Relaxed structures from a DFT study of Nb on Si's site in Si3N4 (P63/m)

They can include metastable forms and reference structures, such as a clean host or a free molecule. Learned potentials proposed many of the starting structures, and made any amorphous part.

A periodic cell (N96NbSi71, charge +1), relaxed in HSE06:
168
Lattice="0 -13.1593 0 11.3963 -6.5797 0 -3.7988 6.5797 11.6104" pbc="T T T"
Si 6.219 -7.729 0.62
N 8.619 -15.32 0.732
Si 5.384 -14.679 0.725
Si 10.029 -14.316 0.739
N 5.208 -12.956 0.726
N 1.372 -11.193 0.724
N 8.975 -11.184 0.746
Si -0.214 -10.499 0.726
Si 7.389 -10.489 0.732
N 0 -8.786 0.728
N 7.595 -8.764 0.731
N 4.818 -8.746 0.709
Si 1.585 -8.103 0.716
Si 9.196 -8.092 0.719
N 1.41 -6.38 0.721
N 8.992 -6.372 0.723
N 5.163 -4.546 0.685
Si 3.565 -3.884 0.709
N 1.031 -2.18 0.716
N 3.791 -2.178 0.726
Si 2.416 -1.142 0.719
N 6.203 -6.672 1.986
Si 3.982 -9.271 2.139
Si 6.007 -4.948 2.123
N 10.378 -17.592 2.183
Si 7.82 -15.795 2.185
N 6.22 -15.133 2.181
N 2.389 -13.365 2.174
N 10.02 -13.374 2.183
Si 5.177 -12.016 2.175
Si 9.829 -11.659 2.178
Si 2.204 -11.647 2.171
N 3.799 -10.976 2.167
N 6.583 -10.997 2.183
N 2.422 -8.55 2.169
N 10.061 -8.528 2.164
Si 1.389 -5.438 2.175
Si 8.959 -5.421 2.166
N 0.013 -4.393 2.176
N 2.788 -4.413 2.171
N 7.609 -4.349 2.181
Si 0.238 -2.684 2.166
N 8.621 -15.302 3.635
Si 5.387 -14.679 3.631
Si 10.038 -14.309 3.639
N 5.206 -12.957 3.63
N 8.996 -11.263 3.636
N 1.378 -11.188 3.621
Si 7.423 -10.589 3.633
Si -0.209 -10.496 3.625
N 7.719 -8.886 3.628
N 0.005 -8.785 3.631
N 4.76 -8.775 3.629
Si 1.591 -8.108 3.629
Si 9.266 -8.113 3.626
Nb 6.291 -7.627 3.628
N 1.422 -6.384 3.629
N 8.88 -6.403 3.627
N 5.178 -4.637 3.629
Si 3.582 -3.915 3.628
N 1.033 -2.187 3.623
N 3.804 -2.203 3.626
Si 2.426 -1.158 3.619
Si 5.177 -12.016 5.085
Si 2.204 -11.646 5.07
N 3.8 -10.976 5.088
N 6.584 -10.998 5.082
Si 3.982 -9.271 5.12
N 2.422 -8.55 5.089
N -1.377 -6.795 5.096
Si 1.389 -5.438 5.084
Si 8.959 -5.421 5.087
Si -1.567 -5.08 5.094
Si 6.007 -4.948 5.136
N 0.013 -4.393 5.081
N 2.788 -4.413 5.085
N 7.609 -4.348 5.081
Si 0.237 -2.685 5.079
Si 7.821 -2.635 5.085
N 6.22 -1.973 5.082
N -1.336 -1.948 5.087
N 2.388 -0.205 5.062
N -1.019 2.147 5.067
N 6.203 -6.673 5.271
N 8.618 -15.318 6.538
N 5.208 -12.956 6.534
N 1.371 -11.189 6.515
N 8.975 -11.187 6.528
Si -0.215 -10.497 6.524
Si 7.391 -10.49 6.534
N 0 -8.785 6.535
N 7.595 -8.766 6.525
N 4.818 -8.747 6.549
Si 1.585 -8.102 6.543
Si 9.195 -8.092 6.532
Si -1.367 -7.735 6.545
N 1.411 -6.38 6.538
N 8.991 -6.372 6.53
Si 3.565 -3.884 6.547
N 1.03 -2.182 6.528
N 3.791 -2.178 6.526
Si 5.385 -1.519 6.537
Si 2.415 -1.143 6.513
Si 6.22 -7.729 6.637
N 5.163 -4.546 6.574
Si 5.177 -12.004 7.982
N 3.798 -10.963 7.983
N 6.578 -10.981 7.981
Si 4.006 -9.251 8.005
N 2.425 -8.549 7.991
N -1.403 -6.78 7.987
Si 1.374 -5.428 7.988
Si -1.592 -5.059 7.985
Si 6 -5.04 8.015
N -0.003 -4.387 7.979
N 2.77 -4.401 7.993
N 7.594 -4.381 7.984
Si 0.211 -2.677 7.973
Si 7.808 -2.665 7.985
N -1.373 -1.967 7.977
N 6.223 -1.965 7.984
N 2.384 -0.193 7.953
Si -2.427 1.156 7.985
Si 2.205 1.529 7.967
N -1.025 2.172 7.973
N 6.177 -6.768 8.05
Si 7.383 -10.485 9.436
N -0.004 -8.768 9.435
N 7.593 -8.77 9.437
Si 1.587 -8.097 9.44
Si -1.381 -7.727 9.436
N 1.408 -6.374 9.439
N -2.429 -4.605 9.432
Si 3.579 -3.9 9.443
N 1.017 -2.174 9.418
N 3.793 -2.186 9.429
Si -2.211 -1.518 9.429
Si 5.387 -1.515 9.432
Si 2.413 -1.148 9.386
N -2.396 0.204 9.431
N 5.203 0.207 9.432
N 1.367 1.986 9.41
Si -0.22 2.68 9.423
N -2.78 4.41 9.433
N 4.818 -8.754 9.452
Si 6.215 -7.73 9.48
N 5.164 -4.597 9.46
N 2.376 -0.188 10.817
Si 5.172 -12.003 10.879
N 3.794 -10.962 10.89
N 6.575 -10.989 10.886
Si 4.007 -9.248 10.898
N 2.425 -8.545 10.89
N -1.412 -6.776 10.882
N 6.194 -6.777 10.915
Si 1.378 -5.426 10.887
Si -1.593 -5.055 10.881
Si 6.006 -5.054 10.902
N -0.001 -4.384 10.882
N 2.776 -4.399 10.896
N 7.595 -4.385 10.887
Si 0.208 -2.673 10.864
Si 7.811 -2.672 10.88
N -1.375 -1.971 10.878
N 6.225 -1.964 10.883
Si -2.425 1.152 10.882
Si 2.2 1.54 10.855
N -1.028 2.178 10.874

A periodic cell (N96NbSi71, net moment 1 μB), relaxed in HSE06:
168
Lattice="0 -13.1593 0 11.3963 -6.5797 0 -3.7988 6.5797 11.6104" pbc="T T T"
Si 5.384 -14.677 0.74
N 5.198 -12.955 0.735
N 1.366 -11.189 0.727
N 8.971 -11.18 0.736
Si -0.215 -10.481 0.731
Si 7.383 -10.487 0.728
N -0.004 -8.768 0.72
N 4.823 -8.752 0.689
N 7.596 -8.773 0.724
Si 1.586 -8.095 0.711
Si 9.187 -8.104 0.732
Si 6.222 -7.73 0.707
N 1.414 -6.372 0.719
N 9.011 -6.377 0.73
N 5.174 -4.608 0.715
Si 3.588 -3.906 0.723
N 1.021 -2.162 0.731
N 3.796 -2.192 0.736
Si 2.423 -1.148 0.731
N 8.616 -15.309 0.815
Si 10.023 -14.295 0.751
Si 4.005 -9.246 2.123
N 6.201 -6.773 2.149
N 10.378 -17.563 2.18
Si 7.805 -15.823 2.233
N 6.217 -15.131 2.194
N 2.393 -13.358 2.181
N 10 -13.35 2.201
Si 5.174 -12.005 2.182
Si 2.207 -11.635 2.176
Si 9.808 -11.63 2.187
N 3.797 -10.961 2.167
N 6.577 -10.987 2.178
N 2.418 -8.551 2.156
N 10.024 -8.549 2.181
Si 1.379 -5.425 2.169
Si 8.978 -5.424 2.18
Si 6.009 -5.052 2.168
N 0.002 -4.38 2.172
N 2.781 -4.407 2.172
N 7.6 -4.379 2.192
Si 0.213 -2.668 2.175
N 4.819 -8.731 3.54
Si 5.383 -14.683 3.638
Si 10.021 -14.304 3.644
N 5.208 -12.957 3.632
N 1.374 -11.19 3.63
N 8.966 -11.185 3.635
Si -0.211 -10.485 3.63
Si 7.383 -10.481 3.626
N -0.003 -8.771 3.622
N 7.598 -8.768 3.625
Si 1.585 -8.097 3.611
Si 9.189 -8.095 3.629
Si 6.226 -7.717 3.6
N 1.402 -6.375 3.617
N 9.013 -6.372 3.628
N 5.171 -4.602 3.618
Si 3.584 -3.908 3.624
N 1.023 -2.175 3.623
N 3.793 -2.193 3.634
Si 2.42 -1.151 3.628
N 8.618 -15.317 3.664
Si 4.009 -9.246 4.963
N 6.261 -6.74 5.033
Si 5.188 -12.011 5.082
Si 2.21 -11.644 5.081
N 3.805 -10.965 5.07
N 6.581 -10.982 5.077
N 2.423 -8.549 5.056
N -1.41 -6.781 5.095
Si 1.368 -5.428 5.069
Si 8.978 -5.423 5.077
Si -1.606 -5.062 5.088
Si 6.022 -5.034 5.064
N -0.015 -4.392 5.07
N 2.776 -4.415 5.072
N 7.611 -4.37 5.088
Si 0.212 -2.685 5.065
Si 7.817 -2.664 5.103
N -1.36 -1.963 5.073
N 6.22 -1.996 5.08
N 2.396 -0.21 5.084
N -1.017 2.175 5.078
N 4.939 -8.712 6.27
N 5.268 -12.991 6.516
N 1.365 -11.208 6.529
N 8.943 -11.202 6.545
Si -0.21 -10.486 6.528
Si 7.376 -10.46 6.525
N -0.001 -8.775 6.518
N 7.641 -8.76 6.53
Si 1.588 -8.091 6.524
Si 9.223 -8.089 6.528
Si -1.375 -7.733 6.541
Si 6.291 -7.695 6.476
N 1.391 -6.37 6.515
N 9.012 -6.37 6.53
N 5.173 -4.62 6.524
Si 3.583 -3.927 6.527
N 1.025 -2.213 6.512
N 3.798 -2.212 6.53
Si 5.393 -1.556 6.531
Si 2.411 -1.185 6.52
N 8.615 -15.325 6.551
Si 5.2 -12.098 7.986
N 3.778 -11.189 7.984
N 6.482 -10.886 7.984
Nb 4.244 -9.291 7.982
N 2.392 -8.482 7.981
N -1.403 -6.787 7.991
N 6.17 -6.8 7.981
Si 1.371 -5.442 7.981
Si -1.599 -5.067 7.986
Si 6.002 -5.066 7.983
N -0.009 -4.399 7.978
N 2.78 -4.428 7.981
N 7.597 -4.395 7.985
Si 0.224 -2.692 7.97
Si 7.812 -2.681 7.994
N -1.34 -1.956 7.976
N 6.219 -2 7.989
N 2.321 -0.273 7.975
Si -2.413 1.158 7.98
Si 2.163 1.443 7.979
N -1.017 2.18 7.981
Si 7.375 -10.461 9.443
N -0.001 -8.775 9.45
N 7.639 -8.76 9.428
Si 1.589 -8.091 9.439
Si -1.375 -7.734 9.441
N 1.391 -6.37 9.447
N -2.454 -4.623 9.426
N 5.174 -4.62 9.441
Si 3.583 -3.927 9.436
N 1.025 -2.213 9.427
N 3.799 -2.212 9.436
Si 5.394 -1.557 9.448
Si -2.175 -1.51 9.423
Si 2.412 -1.185 9.43
N -2.384 0.209 9.429
N 1.365 1.952 9.429
Si -0.21 2.674 9.435
N -2.781 4.413 9.439
Si 6.29 -7.695 9.486
N 5.269 0.168 9.456
N 4.939 -8.713 9.694
Si 5.189 -12.012 10.89
N 3.806 -10.965 10.898
N 6.581 -10.982 10.89
N 2.423 -8.549 10.905
N -1.413 -6.784 10.889
N 6.259 -6.739 10.928
Si 1.367 -5.428 10.893
Si -1.607 -5.064 10.884
Si 6.022 -5.033 10.901
N -0.017 -4.393 10.885
N 2.775 -4.415 10.89
N 7.612 -4.37 10.884
Si 0.209 -2.685 10.868
Si 7.819 -2.664 10.892
N -1.364 -1.964 10.877
N 6.224 -1.995 10.9
N 2.4 -0.209 10.863
Si -2.418 1.157 10.883
Si 2.212 1.516 10.876
N -1.017 2.175 10.884
Si 4.009 -9.247 11.002

A periodic cell (N96NbSi71, charge -1, net moment 2 μB), relaxed in HSE06:
168
Lattice="0 -13.1593 0 11.3963 -6.5797 0 -3.7988 6.5797 11.6104" pbc="T T T"
Si 5.376 -14.681 0.738
Si 10.019 -14.293 0.742
N 5.193 -12.956 0.738
N 1.363 -11.189 0.729
N 8.97 -11.179 0.736
Si -0.218 -10.478 0.729
Si 7.381 -10.49 0.727
N -0.007 -8.768 0.721
N 4.819 -8.754 0.69
N 7.593 -8.774 0.723
Si 1.582 -8.096 0.711
Si 9.183 -8.102 0.732
Si 6.218 -7.729 0.707
N 1.421 -6.372 0.722
N 9.008 -6.375 0.727
N 5.174 -4.611 0.713
Si 3.588 -3.908 0.723
N 1.016 -2.157 0.733
N 3.787 -2.193 0.746
Si 2.42 -1.147 0.734
N 8.608 -15.299 0.819
Si 4.002 -9.242 2.129
N 6.202 -6.773 2.148
N 10.377 -17.565 2.179
Si 7.799 -15.818 2.228
N 6.208 -15.132 2.196
N 2.389 -13.357 2.184
N 10 -13.349 2.2
Si 5.171 -12.005 2.184
Si 2.205 -11.633 2.18
Si 9.807 -11.632 2.187
N 3.795 -10.96 2.17
N 6.576 -10.99 2.178
N 2.41 -8.555 2.155
N 10.021 -8.548 2.181
Si 1.378 -5.427 2.171
Si 8.976 -5.423 2.177
Si 6.009 -5.054 2.166
N 0.002 -4.38 2.171
N 2.781 -4.409 2.175
N 7.598 -4.378 2.191
Si 0.21 -2.668 2.175
N 4.812 -8.721 3.536
Si 5.378 -14.681 3.639
Si 10.017 -14.304 3.64
N 5.203 -12.954 3.636
N 1.373 -11.192 3.634
N 8.964 -11.185 3.635
Si -0.213 -10.486 3.63
Si 7.381 -10.48 3.627
N -0.013 -8.773 3.614
N 7.596 -8.769 3.62
Si 1.577 -8.103 3.614
Si 9.186 -8.095 3.629
Si 6.223 -7.715 3.607
N 1.399 -6.378 3.616
N 9.02 -6.372 3.625
N 5.171 -4.603 3.617
Si 3.583 -3.91 3.627
N 1.02 -2.177 3.623
N 3.789 -2.194 3.638
Si 2.417 -1.149 3.632
N 8.61 -15.311 3.662
Si 4.008 -9.206 4.988
N 2.399 -8.564 5.049
N 6.305 -6.726 5.024
Si 5.184 -12.002 5.089
Si 2.216 -11.634 5.091
N 6.583 -10.98 5.077
N 3.809 -10.947 5.084
N -1.414 -6.782 5.093
Si 1.367 -5.44 5.075
Si 8.976 -5.424 5.076
Si -1.611 -5.065 5.09
Si 6.029 -5.035 5.063
N -0.018 -4.401 5.066
N 2.774 -4.421 5.073
N 7.615 -4.364 5.089
Si 0.207 -2.696 5.062
Si 7.817 -2.66 5.102
N -1.361 -1.966 5.071
N 6.215 -2.007 5.076
N 2.397 -0.209 5.088
N -1.025 2.179 5.075
N 4.91 -8.611 6.239
N 5.294 -13.006 6.507
N 1.344 -11.228 6.528
N 8.938 -11.203 6.546
Si -0.216 -10.483 6.527
Si 7.367 -10.451 6.527
N -0.004 -8.777 6.513
N 7.642 -8.757 6.53
Si 1.611 -8.115 6.546
Si 9.221 -8.091 6.529
Si -1.368 -7.735 6.54
Si 6.277 -7.691 6.479
N 1.392 -6.382 6.517
N 9.027 -6.369 6.529
N 5.177 -4.62 6.523
Si 3.584 -3.935 6.529
N 1.022 -2.234 6.505
N 3.794 -2.217 6.531
Si 5.392 -1.566 6.528
Si 2.4 -1.197 6.519
N 8.611 -15.315 6.55
Si 5.196 -12.129 7.986
N 3.745 -11.314 7.986
N 6.468 -10.891 7.984
Nb 4.32 -9.436 7.983
N 2.397 -8.531 7.982
N -1.403 -6.788 7.991
N 6.22 -6.78 7.981
Si 1.372 -5.457 7.982
Si -1.603 -5.069 7.986
Si 6.012 -5.067 7.982
N -0.01 -4.408 7.978
N 2.78 -4.435 7.982
N 7.603 -4.387 7.986
Si 0.224 -2.701 7.971
Si 7.814 -2.676 7.994
N -1.336 -1.957 7.976
N 6.214 -2.011 7.99
N 2.261 -0.31 7.976
Si -2.414 1.157 7.98
Si 2.135 1.413 7.98
N -1.025 2.188 7.982
Si 7.366 -10.451 9.44
N 7.641 -8.757 9.425
Si 1.611 -8.114 9.417
Si -1.368 -7.735 9.441
N 1.391 -6.381 9.446
N -2.459 -4.624 9.426
N 5.178 -4.619 9.442
Si 3.584 -3.935 9.436
N 1.022 -2.234 9.435
N 3.795 -2.218 9.438
Si -2.177 -1.511 9.422
Si 2.401 -1.197 9.433
N -2.37 0.211 9.43
N 1.344 1.931 9.431
Si -0.216 2.677 9.436
N -2.785 4.423 9.44
N -0.003 -8.777 9.456
Si 6.276 -7.692 9.482
Si 5.394 -1.566 9.452
N 5.296 0.153 9.466
N 4.91 -8.612 9.726
Si 5.186 -12.004 10.883
N 6.582 -10.98 10.89
N 3.81 -10.948 10.885
N 2.399 -8.563 10.914
N -1.417 -6.784 10.892
N 6.303 -6.724 10.936
Si 1.365 -5.439 10.889
Si -1.613 -5.066 10.883
Si 6.029 -5.033 10.902
N -0.02 -4.402 10.888
N 2.774 -4.422 10.891
N 7.616 -4.364 10.884
Si 0.204 -2.695 10.874
Si 7.82 -2.661 10.892
N -1.366 -1.968 10.878
N 6.22 -2.006 10.906
N 2.402 -0.209 10.862
Si -2.42 1.156 10.883
Si 2.218 1.524 10.867
N -1.025 2.181 10.888
Si 4.008 -9.207 10.978

A periodic cell (N96NbSi71, charge +1), relaxed in DD-r2SCAN (24.8% exact exchange):
168
Lattice="0 -13.1054 0 11.3496 -6.5527 0 -3.7832 6.5527 11.5686" pbc="T T T"
Si 6.191 -7.7 0.617
N 8.581 -15.26 0.73
Si 5.361 -14.617 0.723
Si 9.985 -14.261 0.737
N 5.185 -12.902 0.724
N 1.367 -11.15 0.722
N 8.94 -11.14 0.744
Si -0.211 -10.458 0.724
Si 7.361 -10.448 0.73
N -0.001 -8.752 0.726
N 4.795 -8.714 0.707
N 7.563 -8.73 0.729
Si 1.576 -8.068 0.714
Si 9.157 -8.057 0.717
N 1.403 -6.353 0.719
N 8.954 -6.344 0.721
N 5.143 -4.529 0.683
Si 3.553 -3.87 0.707
N 1.024 -2.174 0.714
N 3.775 -2.17 0.724
Si 2.404 -1.141 0.716
N 6.178 -6.647 1.976
Si 3.962 -9.235 2.131
Si 5.983 -4.932 2.115
N 10.336 -17.52 2.176
Si 7.785 -15.731 2.177
N 6.192 -15.069 2.173
N 2.378 -13.315 2.167
N 9.978 -13.322 2.176
Si 5.156 -11.966 2.168
Si 2.195 -11.604 2.164
Si 9.789 -11.615 2.17
N 6.557 -10.953 2.176
N 3.782 -10.933 2.159
N 2.408 -8.516 2.162
N 10.018 -8.492 2.157
Si 1.384 -5.415 2.167
Si 8.923 -5.397 2.159
N 0.013 -4.376 2.168
N 2.779 -4.395 2.163
N 7.576 -4.331 2.174
Si 0.234 -2.674 2.159
N 8.583 -15.242 3.622
Si 5.364 -14.617 3.618
Si 9.994 -14.253 3.627
N 5.183 -12.902 3.618
N 8.961 -11.22 3.623
N 1.373 -11.145 3.609
Si -0.206 -10.455 3.613
Si 7.395 -10.549 3.62
N 7.69 -8.852 3.615
N 0.004 -8.75 3.619
N 4.735 -8.745 3.616
Si 1.583 -8.074 3.617
Si 9.227 -8.079 3.613
Nb 6.263 -7.599 3.616
N 1.416 -6.357 3.617
N 8.842 -6.376 3.614
N 5.159 -4.621 3.617
Si 3.569 -3.901 3.615
N 1.027 -2.182 3.61
N 3.788 -2.195 3.614
Si 2.414 -1.158 3.606
N 2.378 -0.209 5.044
N -1.014 2.139 5.049
Si 5.156 -11.966 5.067
Si 2.195 -11.603 5.053
N 6.558 -10.953 5.064
N 3.783 -10.933 5.07
Si 3.962 -9.235 5.102
N 2.409 -8.516 5.071
N -1.371 -6.77 5.078
Si 1.384 -5.415 5.066
Si 8.922 -5.397 5.07
Si -1.56 -5.063 5.076
Si 5.983 -4.932 5.119
N 0.012 -4.377 5.063
N 2.779 -4.395 5.068
N 7.577 -4.331 5.064
Si 0.233 -2.675 5.061
Si 7.786 -2.625 5.067
N 6.192 -1.964 5.064
N -1.332 -1.94 5.069
N 6.178 -6.647 5.255
N 8.58 -15.258 6.515
N 5.185 -12.901 6.511
N 1.366 -11.146 6.492
N 8.94 -11.144 6.505
Si -0.213 -10.456 6.501
Si 7.362 -10.449 6.511
N -0.001 -8.75 6.512
N 4.796 -8.714 6.526
N 7.563 -8.731 6.502
Si 1.577 -8.068 6.52
Si 9.156 -8.058 6.509
Si -1.364 -7.707 6.522
N 1.404 -6.353 6.515
N 8.953 -6.345 6.507
Si 3.553 -3.87 6.524
N 1.023 -2.176 6.505
N 3.774 -2.17 6.503
Si 5.361 -1.511 6.514
Si 2.403 -1.142 6.49
Si 6.192 -7.701 6.614
N 5.144 -4.529 6.551
Si 0.206 -2.666 7.944
N -1.371 -1.959 7.949
N 2.373 -0.196 7.924
Si 2.196 1.518 7.938
N -1.02 2.163 7.945
Si 5.156 -11.954 7.954
N 3.782 -10.919 7.955
N 6.552 -10.936 7.953
Si 3.986 -9.214 7.977
N 2.412 -8.514 7.963
N -1.397 -6.756 7.959
N 6.151 -6.744 8.022
Si 1.37 -5.405 7.96
Si -1.585 -5.042 7.957
Si 5.976 -5.023 7.987
N -0.004 -4.371 7.951
N 2.76 -4.382 7.965
N 7.562 -4.364 7.956
Si 7.772 -2.655 7.956
N 6.195 -1.957 7.956
Si -2.416 1.152 7.957
Si 7.354 -10.444 9.403
N -0.005 -8.733 9.402
N 4.795 -8.72 9.418
N 7.561 -8.735 9.404
Si 1.579 -8.063 9.407
Si -1.378 -7.699 9.402
Si 6.187 -7.702 9.446
N 1.401 -6.346 9.405
N -2.418 -4.588 9.399
N 5.144 -4.58 9.427
Si 3.566 -3.885 9.41
N 1.01 -2.168 9.384
N 3.776 -2.178 9.395
Si -2.204 -1.511 9.396
Si 5.363 -1.508 9.399
Si 2.4 -1.147 9.353
N -2.387 0.204 9.398
N 5.18 0.208 9.398
N 1.362 1.975 9.376
Si -0.218 2.667 9.389
N -2.772 4.389 9.399
Si 5.151 -11.953 10.841
N 6.549 -10.944 10.847
N -1.407 -6.752 10.844
Si 1.373 -5.402 10.849
Si -1.586 -5.039 10.842
N -0.002 -4.368 10.843
N 7.563 -4.368 10.848
Si 0.203 -2.663 10.825
Si 7.775 -2.662 10.841
N -1.372 -1.963 10.839
N 6.197 -1.956 10.845
N 2.365 -0.191 10.778
Si -2.414 1.148 10.843
Si 2.191 1.53 10.816
N -1.023 2.169 10.835
N 3.778 -10.919 10.851
Si 3.987 -9.211 10.859
N 2.412 -8.51 10.851
N 6.168 -6.753 10.876
Si 5.981 -5.037 10.863
N 2.766 -4.38 10.858

A periodic cell (N96NbSi71, net moment 1 μB), relaxed in DD-r2SCAN (24.8% exact exchange):
168
Lattice="0 -13.1054 0 11.3496 -6.5527 0 -3.7832 6.5527 11.5686" pbc="T T T"
Si 5.36 -14.614 0.737
Si 9.98 -14.238 0.75
N 5.176 -12.898 0.732
N 1.362 -11.143 0.724
N 8.935 -11.135 0.734
Si -0.212 -10.438 0.728
Si 7.354 -10.444 0.725
N -0.005 -8.731 0.718
N 4.8 -8.717 0.686
N 7.564 -8.736 0.721
Si 1.578 -8.058 0.708
Si 9.148 -8.067 0.73
Si 6.194 -7.699 0.704
N 1.407 -6.343 0.717
N 8.974 -6.348 0.728
N 5.155 -4.59 0.712
Si 3.576 -3.89 0.72
N 1.014 -2.154 0.728
N 3.779 -2.182 0.733
Si 2.41 -1.144 0.729
N 8.578 -15.247 0.812
Si 3.985 -9.207 2.115
N 2.405 -8.515 2.148
N 6.175 -6.746 2.14
N 10.337 -17.489 2.172
Si 7.769 -15.757 2.225
N 6.188 -15.067 2.186
N 2.383 -13.305 2.173
N 9.958 -13.296 2.193
Si 5.154 -11.953 2.174
Si 2.198 -11.59 2.168
Si 9.768 -11.584 2.179
N 3.781 -10.915 2.159
N 6.551 -10.94 2.17
N 9.98 -8.512 2.173
Si 1.374 -5.4 2.161
Si 8.942 -5.399 2.172
Si 5.985 -5.033 2.159
N 0.002 -4.362 2.164
N 2.771 -4.387 2.164
N 7.568 -4.361 2.184
Si 0.209 -2.656 2.167
N 4.796 -8.695 3.526
Si 5.359 -14.619 3.625
Si 9.978 -14.247 3.631
N 5.185 -12.9 3.619
N 1.37 -11.145 3.617
N 8.93 -11.139 3.622
Si -0.208 -10.442 3.617
Si 7.355 -10.438 3.613
N -0.004 -8.734 3.609
N 7.566 -8.732 3.611
Si 1.577 -8.061 3.597
Si 9.15 -8.059 3.615
Si 6.199 -7.687 3.585
N 1.396 -6.345 3.603
N 8.975 -6.343 3.615
N 5.152 -4.584 3.605
Si 3.571 -3.892 3.611
N 1.016 -2.167 3.61
N 3.777 -2.184 3.621
Si 2.407 -1.148 3.615
N 8.58 -15.255 3.651
Si 3.989 -9.206 4.945
N 2.41 -8.512 5.038
N 6.236 -6.713 5.013
Si 1.363 -5.403 5.05
Si 5.998 -5.015 5.045
Si 0.208 -2.673 5.046
Si 5.168 -11.959 5.063
Si 2.202 -11.598 5.062
N 3.789 -10.919 5.052
N 6.556 -10.935 5.059
N -1.406 -6.755 5.076
Si 8.943 -5.397 5.058
Si -1.599 -5.043 5.069
N -0.016 -4.373 5.051
N 2.766 -4.395 5.053
N 7.579 -4.352 5.07
Si 7.781 -2.652 5.084
N -1.357 -1.953 5.054
N 6.192 -1.987 5.061
N 2.385 -0.211 5.066
N -1.012 2.168 5.06
N 4.918 -8.675 6.243
Si 6.264 -7.664 6.45
N 8.576 -15.264 6.528
N 5.246 -12.936 6.493
N 1.361 -11.162 6.505
N 8.909 -11.156 6.521
Si -0.207 -10.442 6.504
Si 7.348 -10.418 6.501
N -0.004 -8.738 6.494
N 7.609 -8.723 6.506
Si 1.578 -8.054 6.499
Si 9.184 -8.053 6.504
Si -1.373 -7.703 6.517
N 1.383 -6.34 6.491
N 8.975 -6.341 6.506
N 5.153 -4.603 6.5
Si 3.57 -3.911 6.503
N 1.018 -2.205 6.488
N 3.782 -2.203 6.507
Si 5.369 -1.548 6.507
Si 2.399 -1.182 6.496
N -0.01 -4.38 7.949
Si 0.22 -2.68 7.941
N -1.337 -1.947 7.947
N 2.311 -0.274 7.946
Si 2.155 1.435 7.95
Si 5.181 -12.048 7.957
N 3.763 -11.148 7.955
N 6.458 -10.841 7.955
Nb 4.222 -9.251 7.953
N 2.374 -8.443 7.952
N -1.399 -6.761 7.962
N 6.144 -6.776 7.952
Si 1.366 -5.417 7.952
Si -1.592 -5.048 7.957
Si 5.977 -5.049 7.954
N 2.77 -4.409 7.952
N 7.564 -4.378 7.956
Si 7.775 -2.67 7.965
N 6.19 -1.992 7.96
Si -2.402 1.156 7.951
N -1.012 2.174 7.952
Si 7.347 -10.418 9.409
N -0.003 -8.738 9.416
N 7.608 -8.723 9.394
Si 1.579 -8.053 9.405
Si -1.373 -7.704 9.406
N 1.383 -6.34 9.413
N -2.442 -4.605 9.392
N 5.154 -4.603 9.407
Si 3.571 -3.911 9.402
N 1.018 -2.204 9.393
N 3.783 -2.203 9.402
Si -2.167 -1.5 9.389
Si 5.371 -1.548 9.414
Si 2.4 -1.182 9.395
N -2.375 0.212 9.395
N 5.248 0.169 9.422
N 1.361 1.944 9.394
Si -0.207 2.664 9.4
N -2.773 4.394 9.404
Si 6.263 -7.664 9.454
N 4.918 -8.675 9.663
N -1.409 -6.758 10.85
Si -1.601 -5.045 10.844
N -0.018 -4.374 10.846
N 7.58 -4.352 10.845
Si 0.205 -2.673 10.829
N -1.361 -1.955 10.838
N 2.39 -0.21 10.824
Si -2.407 1.156 10.843
Si 2.203 1.508 10.836
N -1.012 2.168 10.844
Si 5.169 -11.96 10.851
N 3.79 -10.919 10.858
N 6.556 -10.934 10.851
N 2.41 -8.512 10.866
N 6.234 -6.712 10.89
Si 1.362 -5.402 10.854
Si 5.998 -5.014 10.862
N 2.765 -4.395 10.851
Si 7.784 -2.652 10.853
N 6.195 -1.985 10.861
Si 3.989 -9.207 10.962
